Relaxed surfaces of Dy2FeSbO7 (Imma)

Miller indices refer to the conventional cell with roughly a = 7.3 Å, b = 7.4 Å, c = 10.3 Å. A slab's termination, or an adsorbate's site, needn't be the most stable one. Unless it was free, the lattice is the bulk crystal's, which may come from another functional.

A (101) slab with O added as an adsorbate (8 Dy, 4 Fe, 29 O and 4 Sb atoms, net moment 2 μB), relaxed in r2SCAN+U with the first 14 atoms held:
45
Lattice="7.2277 0 0 -3.5366 6.3033 0 0 0 27.0807" pbc="T T F"
O 1.87 3.049 6.848
O 3.435 0.157 6.917
O -1.777 3.183 7.035
Fe 1.957 1.236 7.642
Dy 0.046 4.244 7.668
Dy 3.616 4.044 7.766
Dy 5.306 1.162 7.854
O 1.971 5.336 8.477
O 0.269 1.783 8.586
O 3.364 2.021 8.737
O -1.857 5.638 8.7
O 5.389 1.373 10.183
O 3.983 4.016 10.182
O -0.252 4.083 10.183
Fe 0.033 2.087 10.6
Dy 1.865 5.249 10.629
Sb -1.763 5.28 10.603
Sb 3.648 2.123 10.706
O 0.278 0.137 11.141
O 3.278 0.209 11.057
O 1.872 2.828 11.093
O 3.932 2.208 12.636
O -0.261 2.274 12.574
O -1.689 4.934 12.565
O 1.836 5.278 12.839
Dy -0.016 6.285 13.498
Dy 7.19 0.054 13.558
Fe -1.709 3.137 13.636
Dy 1.846 3.19 13.614
O 1.735 1.112 14.405
O 5.564 1.369 14.613
O -0.148 3.992 14.598
O 3.971 4.052 14.566
O 0.207 6.243 15.664
O 1.938 3.565 16.053
O 3.398 6.061 16.079
Sb 5.334 0.92 16.518
Dy 1.81 1.072 16.544
Fe 3.706 4.203 16.519
Sb 0.131 4.356 16.531
O 3.94 2.24 16.918
O -1.703 4.933 16.918
O -0.223 2.304 17.017
O 1.102 5.692 17.809
O 3.299 4.43 18.114

A (101) slab with O added as an adsorbate (8 Dy, 4 Fe, 29 O and 4 Sb atoms), relaxed in r2SCAN+U with the first 14 atoms held:
45
Lattice="7.2277 0 0 -3.5366 6.3033 0 0 0 27.0807" pbc="T T F"
O 1.87 3.049 6.848
O 3.435 0.157 6.917
O -1.777 3.183 7.035
Fe 1.957 1.236 7.642
Dy 0.046 4.244 7.668
Dy 3.616 4.044 7.766
Dy 5.306 1.162 7.854
O 1.971 5.336 8.477
O 0.269 1.783 8.586
O 3.364 2.021 8.737
O -1.857 5.638 8.7
O 5.389 1.373 10.183
O 3.983 4.016 10.182
O -0.252 4.083 10.183
Fe 0.036 2.082 10.579
Sb -1.76 5.286 10.607
Dy 1.861 5.26 10.636
Sb 3.64 2.119 10.701
O 0.275 0.14 11.131
O 3.283 0.207 11.07
O 1.863 2.829 11.089
O 3.928 2.209 12.614
O -0.235 2.261 12.59
O -1.68 4.946 12.563
O 1.838 5.277 12.849
Dy 3.58 0.007 13.602
Dy -0.034 0.066 13.571
Fe -1.722 3.145 13.557
Dy 1.783 3.177 13.593
O 1.791 1.104 14.42
O 3.907 4.044 14.441
O 5.437 1.388 14.57
O -0.228 4.012 14.6
O 0.308 6.154 15.859
O 3.456 6.187 15.991
O 1.838 3.526 16.15
Fe 3.725 4.175 16.304
Sb 5.412 1.007 16.515
Dy 1.818 1.04 16.565
Sb 0.03 4.242 16.564
O 3.942 2.228 16.944
O -1.771 4.897 16.932
O -0.279 2.27 17.02
O 1.861 5.926 18.046
O 0.613 5.239 18.262

A (101) slab with O added as an adsorbate (8 Dy, 4 Fe, 29 O and 4 Sb atoms, net moment 4 μB), relaxed in r2SCAN+U with the first 14 atoms held:
45
Lattice="7.2277 0 0 -3.5366 6.3033 0 0 0 27.0807" pbc="T T F"
O 1.87 3.049 6.848
O 3.435 0.157 6.917
O -1.777 3.183 7.035
Fe 1.957 1.236 7.642
Dy 0.046 4.244 7.668
Dy 3.616 4.044 7.766
Dy 5.306 1.162 7.854
O 1.971 5.336 8.477
O 0.269 1.783 8.586
O 3.364 2.021 8.737
O -1.857 5.638 8.7
O 5.389 1.373 10.183
O 3.983 4.016 10.182
O -0.252 4.083 10.183
Fe 0.036 2.084 10.589
Dy 1.869 5.249 10.631
Sb -1.763 5.28 10.604
Sb 3.647 2.123 10.706
O 0.277 0.137 11.134
O 3.28 0.209 11.07
O 1.869 2.826 11.081
O 3.929 2.227 12.633
O -0.243 2.27 12.577
O -1.699 4.928 12.565
O 1.845 5.263 12.842
Dy -0.003 6.286 13.514
Dy 7.188 0.055 13.562
Fe -1.703 3.133 13.622
Dy 1.804 3.17 13.599
O 1.745 1.096 14.385
O 5.539 1.367 14.587
O -0.164 4.007 14.581
O 3.996 4.037 14.604
O 0.219 6.237 15.693
O 1.92 3.516 16.023
O 3.426 6.087 16.04
Sb 5.367 0.924 16.507
Dy 1.808 1.064 16.533
Fe 3.722 4.187 16.465
Sb 0.144 4.342 16.519
O 3.954 2.221 16.917
O -1.681 4.94 16.921
O -0.233 2.281 17.005
O 1.239 5.628 17.781
O 3.247 4.453 18.09

A (101) slab with O added as an adsorbate (8 Dy, 4 Fe, 29 O and 4 Sb atoms, net moment 2 μB), relaxed in r2SCAN+U with the first 14 atoms held:
45
Lattice="7.2277 0 0 -3.5366 6.3033 0 0 0 27.0807" pbc="T T F"
O 1.87 3.049 6.848
O 3.435 0.157 6.917
O -1.777 3.183 7.035
Fe 1.957 1.236 7.642
Dy 0.046 4.244 7.668
Dy 3.616 4.044 7.766
Dy 5.306 1.162 7.854
O 1.971 5.336 8.477
O 0.269 1.783 8.586
O 3.364 2.021 8.737
O -1.857 5.638 8.7
O 5.389 1.373 10.183
O 3.983 4.016 10.182
O -0.252 4.083 10.183
Fe 0.037 2.081 10.579
Dy 1.868 5.248 10.631
Sb -1.764 5.282 10.605
Sb 3.645 2.125 10.706
O 0.274 0.139 11.131
O 3.272 0.216 11.068
O 1.866 2.834 11.07
O 3.925 2.238 12.628
O -0.225 2.264 12.585
O -1.705 4.927 12.561
O 1.855 5.255 12.842
Dy 0.022 6.288 13.532
Dy -0.029 0.056 13.56
Fe -1.703 3.132 13.616
Dy 1.771 3.148 13.584
O 1.779 1.069 14.377
O 5.519 1.363 14.569
O -0.179 4.018 14.569
O 4.026 4.028 14.633
O 0.272 6.205 15.714
O 1.888 3.441 16.005
O 3.474 6.146 16.034
Sb 5.409 0.931 16.503
Dy 1.836 1.048 16.532
Fe 3.736 4.177 16.487
Sb 0.159 4.304 16.514
O 3.991 2.161 16.99
O -0.243 2.281 16.987
O -1.609 4.944 16.994
O 1.335 5.569 17.756
O 3.158 4.494 18.092

A (101) slab with O2H added as an adsorbate (8 Dy, 4 Fe, 1 H, 30 O and 4 Sb atoms, net moment 5 μB), relaxed in r2SCAN+U with the first 14 atoms held:
47
Lattice="7.2277 0 0 -3.5366 6.3033 0 0 0 27.0807" pbc="T T F"
O 1.87 3.049 6.848
O 3.435 0.157 6.917
O -1.777 3.183 7.035
Fe 1.957 1.236 7.642
Dy 0.046 4.244 7.668
Dy 3.616 4.044 7.766
Dy 5.306 1.162 7.854
O 1.971 5.336 8.477
O 0.269 1.783 8.586
O 3.364 2.021 8.737
O -1.857 5.638 8.7
O 5.389 1.373 10.183
O 3.983 4.016 10.182
O -0.252 4.083 10.183
Fe 0.037 2.088 10.586
Dy 1.864 5.24 10.631
Sb -1.764 5.28 10.603
Sb 3.648 2.121 10.708
O 0.278 0.14 11.131
O 3.278 0.207 11.065
O 1.871 2.826 11.092
O 3.942 2.219 12.633
O -0.266 2.263 12.567
O -1.699 4.932 12.566
O 1.851 5.28 12.843
Dy -0.054 0.124 13.526
Dy -0.013 6.272 13.507
Fe -1.683 3.142 13.623
Dy 1.893 3.203 13.654
O 1.744 1.105 14.375
O 5.544 1.405 14.626
O -0.125 4.01 14.581
O 3.968 4.033 14.571
O 0.229 6.258 15.677
O 1.946 3.473 16.106
O 3.454 6.113 16.081
Fe 3.772 4.195 16.419
Sb 5.384 0.876 16.523
Dy 1.753 1.017 16.514
Sb 0.172 4.338 16.526
O -1.65 4.928 16.904
O -0.24 2.276 17.035
O 4.019 2.176 17.092
O 1.208 5.625 17.779
H 3.999 2.69 18.299
O 3.51 4.498 18.337
O 3.8 3.459 19.091

A (101) slab with O2H added as an adsorbate (8 Dy, 4 Fe, 1 H, 30 O and 4 Sb atoms, net moment 1 μB), relaxed in r2SCAN+U with the first 14 atoms held:
47
Lattice="7.2277 0 0 -3.5366 6.3033 0 0 0 27.0807" pbc="T T F"
O 1.87 3.049 6.848
O 3.435 0.157 6.917
O -1.777 3.183 7.035
Fe 1.957 1.236 7.642
Dy 0.046 4.244 7.668
Dy 3.616 4.044 7.766
Dy 5.306 1.162 7.854
O 1.971 5.336 8.477
O 0.269 1.783 8.586
O 3.364 2.021 8.737
O -1.857 5.638 8.7
O 5.389 1.373 10.183
O 3.983 4.016 10.182
O -0.252 4.083 10.183
Fe 0.033 2.083 10.584
Sb -1.762 5.282 10.605
Dy 1.865 5.255 10.632
Sb 3.645 2.123 10.705
O 0.274 0.136 11.144
O 3.281 0.21 11.056
O 1.865 2.826 11.083
O 3.924 2.214 12.63
O -0.242 2.275 12.582
O -1.678 4.931 12.558
O 1.831 5.261 12.845
Dy 3.537 0 13.525
Dy 7.187 0.032 13.576
Fe -1.709 3.128 13.616
Dy 1.751 3.16 13.577
O 1.737 1.099 14.381
O 3.999 4.07 14.532
O 5.519 1.352 14.603
O -0.2 3.996 14.62
O 0.199 6.217 15.7
O 1.894 3.463 16.066
O 3.475 6.147 16.133
Fe 3.771 4.133 16.417
Sb 5.37 0.891 16.534
Dy 1.793 1.12 16.531
Sb 0.173 4.341 16.552
O 3.984 2.166 16.994
O -0.248 2.316 17.06
O -1.613 4.92 17.126
O 1.283 5.6 17.765
O 3.4 4.231 18.606
H -2.037 4.603 18.561
O 4.514 4.371 19.304

A (101) slab with O2H added as an adsorbate (8 Dy, 4 Fe, 1 H, 30 O and 4 Sb atoms, net moment 3 μB), relaxed in r2SCAN+U with the first 14 atoms held:
47
Lattice="7.2277 0 0 -3.5366 6.3033 0 0 0 27.0807" pbc="T T F"
O 1.87 3.049 6.848
O 3.435 0.157 6.917
O -1.777 3.183 7.035
Fe 1.957 1.236 7.642
Dy 0.046 4.244 7.668
Dy 3.616 4.044 7.766
Dy 5.306 1.162 7.854
O 1.971 5.336 8.477
O 0.269 1.783 8.586
O 3.364 2.021 8.737
O -1.857 5.638 8.7
O 5.389 1.373 10.183
O 3.983 4.016 10.182
O -0.252 4.083 10.183
Fe 0.034 2.086 10.597
Dy 1.864 5.25 10.631
Sb -1.762 5.281 10.602
Sb 3.647 2.122 10.705
O 0.276 0.134 11.147
O 3.278 0.209 11.059
O 1.872 2.828 11.094
O 3.931 2.204 12.634
O -0.251 2.283 12.571
O -1.682 4.935 12.562
O 1.828 5.27 12.841
Dy -0.007 6.294 13.513
Dy 7.195 0.022 13.565
Fe -1.711 3.138 13.611
Dy 1.806 3.178 13.612
O 1.735 1.097 14.414
O 3.943 4.072 14.518
O 5.567 1.365 14.592
O -0.178 4.002 14.596
O 0.254 6.225 15.69
O 1.894 3.532 16.111
O 3.433 6.085 16.162
Sb 5.373 0.957 16.507
Fe 3.765 4.171 16.469
Sb 0.133 4.354 16.525
Dy 1.791 1.067 16.56
O 3.948 2.247 16.866
O -1.669 4.955 16.942
O -0.266 2.288 17.025
O 1.152 5.764 17.851
O 3.44 4.141 18.448
H 2.255 5.535 18.72
O 3.24 5.322 19.052

A (101) slab with O2H added as an adsorbate (8 Dy, 4 Fe, 1 H, 30 O and 4 Sb atoms, net moment 1 μB), relaxed in r2SCAN+U with the first 14 atoms held:
47
Lattice="7.2277 0 0 -3.5366 6.3033 0 0 0 27.0807" pbc="T T F"
O 1.87 3.049 6.848
O 3.435 0.157 6.917
O -1.777 3.183 7.035
Fe 1.957 1.236 7.642
Dy 0.046 4.244 7.668
Dy 3.616 4.044 7.766
Dy 5.306 1.162 7.854
O 1.971 5.336 8.477
O 0.269 1.783 8.586
O 3.364 2.021 8.737
O -1.857 5.638 8.7
O 5.389 1.373 10.183
O 3.983 4.016 10.182
O -0.252 4.083 10.183
Fe 0.035 2.087 10.581
Dy 1.855 5.244 10.631
Sb -1.765 5.282 10.603
Sb 3.645 2.123 10.708
O 0.273 0.141 11.136
O 3.269 0.214 11.051
O 1.869 2.837 11.09
O 3.94 2.204 12.629
O -0.251 2.269 12.578
O -1.69 4.936 12.559
O 1.84 5.28 12.841
Dy -0.051 0.112 13.525
Dy -0.006 6.282 13.525
Fe -1.695 3.142 13.617
Dy 1.833 3.185 13.625
O 1.749 1.09 14.374
O 3.974 4.02 14.54
O 5.546 1.394 14.628
O -0.149 4.026 14.592
O 0.239 6.26 15.695
O 1.906 3.422 16.11
O 3.484 6.141 16.137
Fe 3.808 4.168 16.428
Sb 5.392 0.894 16.544
Dy 1.771 1.041 16.528
Sb 0.182 4.338 16.543
O -0.266 2.292 17.03
O -1.607 4.939 16.988
O 4.019 2.163 17.139
O 1.289 5.592 17.753
H 4.083 2.68 18.566
O 3.542 4.428 18.614
O 3.942 3.382 19.314

A (101) slab (8 Dy, 4 Fe, 28 O and 4 Sb atoms), relaxed in r2SCAN+U with the first 14 atoms held:
44
Lattice="7.2277 0 0 -3.5366 6.3033 0 0 0 27.0807" pbc="T T F"
O 1.87 3.049 6.848
O 3.435 0.157 6.917
O -1.777 3.183 7.035
Fe 1.957 1.236 7.642
Dy 0.046 4.244 7.668
Dy 3.616 4.044 7.766
Dy 5.306 1.162 7.854
O 1.971 5.336 8.477
O 0.269 1.783 8.586
O 3.364 2.021 8.737
O -1.857 5.638 8.7
O 5.389 1.373 10.183
O 3.983 4.016 10.182
O -0.252 4.083 10.183
Fe 0.035 2.084 10.576
Sb -1.764 5.283 10.605
Dy 1.855 5.251 10.632
Sb 3.644 2.125 10.707
O 3.269 0.217 11.048
O 0.271 0.138 11.144
O 1.866 2.837 11.088
O 3.938 2.203 12.627
O -0.243 2.271 12.58
O -1.675 4.933 12.555
O 1.824 5.276 12.841
Dy 0 6.302 13.539
Dy 7.176 0.075 13.55
Fe -1.69 3.129 13.602
Dy 1.773 3.176 13.603
O 1.739 1.092 14.383
O 3.972 4.056 14.485
O 5.526 1.369 14.616
O -0.178 4.015 14.609
O 0.215 6.239 15.718
O 1.9 3.453 16.101
O 3.464 6.132 16.154
Fe 3.822 4.127 16.344
Dy 1.78 1.074 16.537
Sb 5.37 0.907 16.555
Sb 0.159 4.341 16.565
O 3.989 2.21 17.029
O -0.257 2.298 17.032
O -1.655 4.919 17.018
O 1.294 5.587 17.778
